Relaxed structures from a DFT study of CH3CCH adsorbed on Mo(321)

They can include metastable forms and reference structures, such as a clean host or a free molecule. Learned potentials proposed many of the starting structures, and made any amorphous part.

A slab (C3H4Mo66), relaxed in rev-vdW-DF2 with the first 30 atoms held:
73
Lattice="9.9571 0 0 -1.9914 11.1768 0 0 0 25" pbc="T T F"
Mo 0 0 6
Mo 7.966 1.863 6
Mo 5.974 3.726 6
Mo 3.983 5.588 6
Mo 1.991 7.451 6
Mo 0 9.314 6
Mo 2.987 0.532 6.841
Mo 0.996 2.395 6.841
Mo 8.961 4.258 6.841
Mo 6.97 6.121 6.841
Mo 4.978 7.983 6.841
Mo 2.987 9.846 6.841
Mo 5.974 1.065 7.683
Mo 3.983 2.927 7.683
Mo 1.991 4.79 7.683
Mo 0 6.653 7.683
Mo 7.966 8.516 7.683
Mo 5.974 10.379 7.683
Mo 8.961 1.597 8.525
Mo 6.97 3.46 8.525
Mo 4.978 5.322 8.525
Mo 2.987 7.185 8.525
Mo 0.996 9.048 8.525
Mo -0.996 10.911 8.525
Mo 3.983 0.266 9.366
Mo 1.991 2.129 9.366
Mo 0 3.992 9.366
Mo 7.966 5.854 9.366
Mo 5.974 7.717 9.366
Mo 3.983 9.58 9.366
Mo 6.992 0.792 10.214
Mo 4.999 2.656 10.221
Mo 3.006 4.512 10.213
Mo 1.016 6.376 10.217
Mo -0.975 8.232 10.225
Mo 6.991 10.104 10.213
Mo 6.002 5.033 11.047
Mo 0.038 1.313 11.064
Mo 8.003 3.175 11.083
Mo 4.023 6.89 11.075
Mo 2.026 8.76 11.067
Mo 0.034 10.614 11.07
Mo 3.024 1.834 11.907
Mo 1.041 3.709 11.911
Mo -0.962 5.566 11.922
Mo 6.996 7.424 11.909
Mo 5.018 9.297 11.9
Mo 3.021 11.148 11.898
Mo 7.986 0.528 12.767
Mo 5.992 2.378 12.755
Mo 4.033 4.247 12.768
Mo 2.06 6.123 12.765
Mo 0.025 7.95 12.785
Mo 7.99 9.843 12.765
Mo 0.981 1.094 13.482
Mo 8.955 2.922 13.546
Mo 4.973 6.688 13.484
Mo 2.951 8.547 13.489
Mo 0.956 10.376 13.489
Mo 6.925 4.792 13.556
Mo 3.973 1.558 14.209
Mo 1.988 3.454 14.224
Mo -0.002 5.268 14.244
Mo 5.956 9.059 14.221
Mo 3.947 10.881 14.214
Mo 7.932 7.219 14.27
C 8.283 4.059 15.273
C 8.039 5.444 15.5
H 8.158 3.368 16.126
H 7.431 7.072 16.84
C 7.609 5.975 16.854
H 6.668 5.507 17.184
H 8.391 5.792 17.61

A slab (C3H4Mo66), relaxed in rev-vdW-DF2 with the first 30 atoms held:
73
Lattice="9.9571 0 0 -1.9914 11.1768 0 0 0 25" pbc="T T F"
Mo 0 0 6
Mo 7.966 1.863 6
Mo 5.974 3.726 6
Mo 3.983 5.588 6
Mo 1.991 7.451 6
Mo 0 9.314 6
Mo 2.987 0.532 6.841
Mo 0.996 2.395 6.841
Mo 8.961 4.258 6.841
Mo 6.97 6.121 6.841
Mo 4.978 7.983 6.841
Mo 2.987 9.846 6.841
Mo 5.974 1.065 7.683
Mo 3.983 2.927 7.683
Mo 1.991 4.79 7.683
Mo 0 6.653 7.683
Mo 7.966 8.516 7.683
Mo 5.974 10.379 7.683
Mo 8.961 1.597 8.525
Mo 6.97 3.46 8.525
Mo 4.978 5.322 8.525
Mo 2.987 7.185 8.525
Mo 0.996 9.048 8.525
Mo -0.996 10.911 8.525
Mo 3.983 0.266 9.366
Mo 1.991 2.129 9.366
Mo 0 3.992 9.366
Mo 7.966 5.854 9.366
Mo 5.974 7.717 9.366
Mo 3.983 9.58 9.366
Mo 6.992 0.793 10.22
Mo 4.997 2.648 10.213
Mo 3.008 4.514 10.216
Mo 1.017 6.37 10.224
Mo -0.974 8.241 10.212
Mo 6.992 10.106 10.214
Mo 7.994 3.17 11.047
Mo 0.037 1.313 11.086
Mo 6.013 5.027 11.074
Mo 4.018 6.897 11.068
Mo 2.027 8.751 11.068
Mo 0.038 10.628 11.065
Mo 3.032 1.849 11.911
Mo 1.03 3.703 11.924
Mo -0.973 5.562 11.907
Mo 7.012 7.431 11.899
Mo 5.013 9.285 11.897
Mo 3.026 11.148 11.907
Mo 7.985 0.517 12.755
Mo 6.024 2.384 12.767
Mo 4.049 4.26 12.764
Mo 2.017 6.09 12.781
Mo 0.025 7.982 12.766
Mo 7.984 9.841 12.76
Mo 6.961 4.826 13.485
Mo 4.943 6.683 13.49
Mo 2.948 8.513 13.49
Mo 0.987 10.408 13.475
Mo 0.987 1.069 13.558
Mo 8.916 2.928 13.56
Mo 3.979 1.594 14.222
Mo 1.987 3.408 14.25
Mo 7.956 7.186 14.228
Mo 5.943 9.017 14.209
Mo 3.976 10.872 14.209
Mo -0.047 5.368 14.258
C 0.314 2.183 15.299
C 0.07 3.578 15.481
H 0.419 0.177 16.166
C 0.154 1.209 16.451
H -0.261 3.892 16.491
H 9.062 1.196 16.793
H 0.8 1.502 17.295

A slab (C3H4Mo66), relaxed in rev-vdW-DF2 with the first 30 atoms held:
73
Lattice="9.9571 0 0 -1.9914 11.1768 0 0 0 25" pbc="T T F"
Mo 0 0 6
Mo 7.966 1.863 6
Mo 5.974 3.726 6
Mo 3.983 5.588 6
Mo 1.991 7.451 6
Mo 0 9.314 6
Mo 2.987 0.532 6.841
Mo 0.996 2.395 6.841
Mo 8.961 4.258 6.841
Mo 6.97 6.121 6.841
Mo 4.978 7.983 6.841
Mo 2.987 9.846 6.841
Mo 5.974 1.065 7.683
Mo 3.983 2.927 7.683
Mo 1.991 4.79 7.683
Mo 0 6.653 7.683
Mo 7.966 8.516 7.683
Mo 5.974 10.379 7.683
Mo 8.961 1.597 8.525
Mo 6.97 3.46 8.525
Mo 4.978 5.322 8.525
Mo 2.987 7.185 8.525
Mo 0.996 9.048 8.525
Mo -0.996 10.911 8.525
Mo 3.983 0.266 9.366
Mo 1.991 2.129 9.366
Mo 0 3.992 9.366
Mo 7.966 5.854 9.366
Mo 5.974 7.717 9.366
Mo 3.983 9.58 9.366
Mo 6.992 0.793 10.214
Mo 5.001 2.656 10.207
Mo 3.001 4.523 10.232
Mo 1.019 6.378 10.21
Mo -0.977 8.238 10.222
Mo 6.989 10.105 10.213
Mo 0.04 1.307 11.073
Mo 8.009 3.168 11.07
Mo 6.012 5.045 11.068
Mo 4.028 6.889 11.073
Mo 2.024 8.755 11.07
Mo 0.036 10.619 11.064
Mo 3.024 1.823 11.895
Mo 1.025 3.713 11.918
Mo -0.968 5.576 11.897
Mo 7.01 7.443 11.906
Mo 5.015 9.291 11.907
Mo 3.025 11.167 11.898
Mo 7.98 0.521 12.765
Mo 6.007 2.39 12.771
Mo 4.039 4.208 12.767
Mo 2.015 6.152 12.821
Mo 0.014 7.964 12.773
Mo 7.985 9.852 12.775
Mo 0.96 1.045 13.499
Mo 8.971 2.94 13.498
Mo 6.975 4.813 13.47
Mo 4.926 6.67 13.536
Mo 2.955 8.62 13.475
Mo 0.955 10.415 13.494
Mo 3.951 1.547 14.239
Mo 2.057 3.435 14.229
Mo 7.915 7.159 14.228
Mo 5.94 9.024 14.221
Mo 3.966 10.915 14.228
Mo -0.076 5.323 14.269
C 3.299 5.372 14.545
C 1.942 5.512 15.04
H 4.082 5.699 15.305
C 1.673 6.264 16.324
H 2.125 7.274 16.296
H 0.586 6.417 16.506
H 2.065 5.709 17.193

A slab (C3H4Mo66), relaxed in rev-vdW-DF2 with the first 30 atoms held:
73
Lattice="9.9571 0 0 -1.9914 11.1768 0 0 0 25" pbc="T T F"
Mo 0 0 6
Mo 7.966 1.863 6
Mo 5.974 3.726 6
Mo 3.983 5.588 6
Mo 1.991 7.451 6
Mo 0 9.314 6
Mo 2.987 0.532 6.841
Mo 0.996 2.395 6.841
Mo 8.961 4.258 6.841
Mo 6.97 6.121 6.841
Mo 4.978 7.983 6.841
Mo 2.987 9.846 6.841
Mo 5.974 1.065 7.683
Mo 3.983 2.927 7.683
Mo 1.991 4.79 7.683
Mo 0 6.653 7.683
Mo 7.966 8.516 7.683
Mo 5.974 10.379 7.683
Mo 8.961 1.597 8.525
Mo 6.97 3.46 8.525
Mo 4.978 5.322 8.525
Mo 2.987 7.185 8.525
Mo 0.996 9.048 8.525
Mo -0.996 10.911 8.525
Mo 3.983 0.266 9.366
Mo 1.991 2.129 9.366
Mo 0 3.992 9.366
Mo 7.966 5.854 9.366
Mo 5.974 7.717 9.366
Mo 3.983 9.58 9.366
Mo 6.988 0.788 10.208
Mo 4.996 2.66 10.237
Mo 3.004 4.506 10.205
Mo 1.02 6.375 10.222
Mo -0.974 8.246 10.206
Mo 6.986 10.103 10.213
Mo 0.032 1.304 11.061
Mo 8.008 3.177 11.07
Mo 6.013 5.031 11.079
Mo 4.024 6.884 11.079
Mo 2.034 8.756 11.064
Mo 0.037 10.616 11.067
Mo 3.018 1.832 11.907
Mo 1.034 3.707 11.913
Mo -0.944 5.581 11.886
Mo 7.01 7.421 11.915
Mo 5.018 9.299 11.9
Mo 3.021 11.147 11.913
Mo 7.989 0.524 12.776
Mo 6.022 2.369 12.76
Mo 3.958 4.264 12.819
Mo 2.01 6.113 12.768
Mo 0.031 7.979 12.776
Mo 7.99 9.833 12.761
Mo 0.98 1.061 13.49
Mo 8.959 2.928 13.47
Mo 4.971 6.697 13.538
Mo 2.96 8.534 13.478
Mo 0.941 10.389 13.502
Mo 6.932 4.778 13.557
Mo 3.978 1.575 14.231
Mo 1.863 3.426 14.245
Mo -0.065 5.317 14.213
Mo 7.97 7.185 14.225
Mo 5.967 9.058 14.221
Mo 3.941 10.851 14.232
C 5.308 3.498 14.541
C 5.017 4.897 14.76
H 5.285 2.886 15.498
C 4.543 5.334 16.132
H 4.299 6.41 16.177
H 3.619 4.785 16.407
H 5.319 5.133 16.89

A slab (C3H4Mo66), relaxed in rev-vdW-DF2 with the first 30 atoms held:
73
Lattice="9.9571 0 0 -1.9914 11.1768 0 0 0 25" pbc="T T F"
Mo 0 0 6
Mo 7.966 1.863 6
Mo 5.974 3.726 6
Mo 3.983 5.588 6
Mo 1.991 7.451 6
Mo 0 9.314 6
Mo 2.987 0.532 6.841
Mo 0.996 2.395 6.841
Mo 8.961 4.258 6.841
Mo 6.97 6.121 6.841
Mo 4.978 7.983 6.841
Mo 2.987 9.846 6.841
Mo 5.974 1.065 7.683
Mo 3.983 2.927 7.683
Mo 1.991 4.79 7.683
Mo 0 6.653 7.683
Mo 7.966 8.516 7.683
Mo 5.974 10.379 7.683
Mo 8.961 1.597 8.525
Mo 6.97 3.46 8.525
Mo 4.978 5.322 8.525
Mo 2.987 7.185 8.525
Mo 0.996 9.048 8.525
Mo -0.996 10.911 8.525
Mo 3.983 0.266 9.366
Mo 1.991 2.129 9.366
Mo 0 3.992 9.366
Mo 7.966 5.854 9.366
Mo 5.974 7.717 9.366
Mo 3.983 9.58 9.366
Mo 6.989 0.78 10.207
Mo 5.003 2.648 10.22
Mo 3.009 4.523 10.206
Mo 1.012 6.378 10.214
Mo -0.98 8.242 10.214
Mo 6.993 10.106 10.241
Mo 0.039 1.301 11.076
Mo 8.006 3.161 11.074
Mo 6.018 5.033 11.063
Mo 4.02 6.893 11.066
Mo 2.025 8.754 11.06
Mo 0.041 10.627 11.075
Mo 3.041 1.858 11.884
Mo 1.036 3.692 11.912
Mo -0.957 5.574 11.897
Mo 7.003 7.421 11.916
Mo 5.011 9.285 11.895
Mo 3.025 11.156 11.913
Mo 7.937 0.534 12.8
Mo 5.993 2.388 12.762
Mo 4.013 4.257 12.777
Mo 2.016 6.106 12.764
Mo 0.025 7.973 12.781
Mo 8.005 9.819 12.799
Mo 8.943 2.967 13.52
Mo 6.944 4.798 13.481
Mo 4.927 6.67 13.505
Mo 2.979 8.514 13.485
Mo 1.003 10.377 13.466
Mo 0.961 1.042 13.552
Mo 3.916 1.598 14.209
Mo 1.991 3.455 14.223
Mo -0.011 5.318 14.221
Mo 7.932 7.102 14.233
Mo 3.876 10.881 14.232
Mo 5.995 9.007 14.252
C 8.993 1.147 14.703
C 7.405 10.932 14.699
H 8.676 1.555 15.681
C 7.492 10.251 16.064
H 6.909 9.279 16.184
H -1.432 9.94 16.276
H 7.119 10.905 16.869
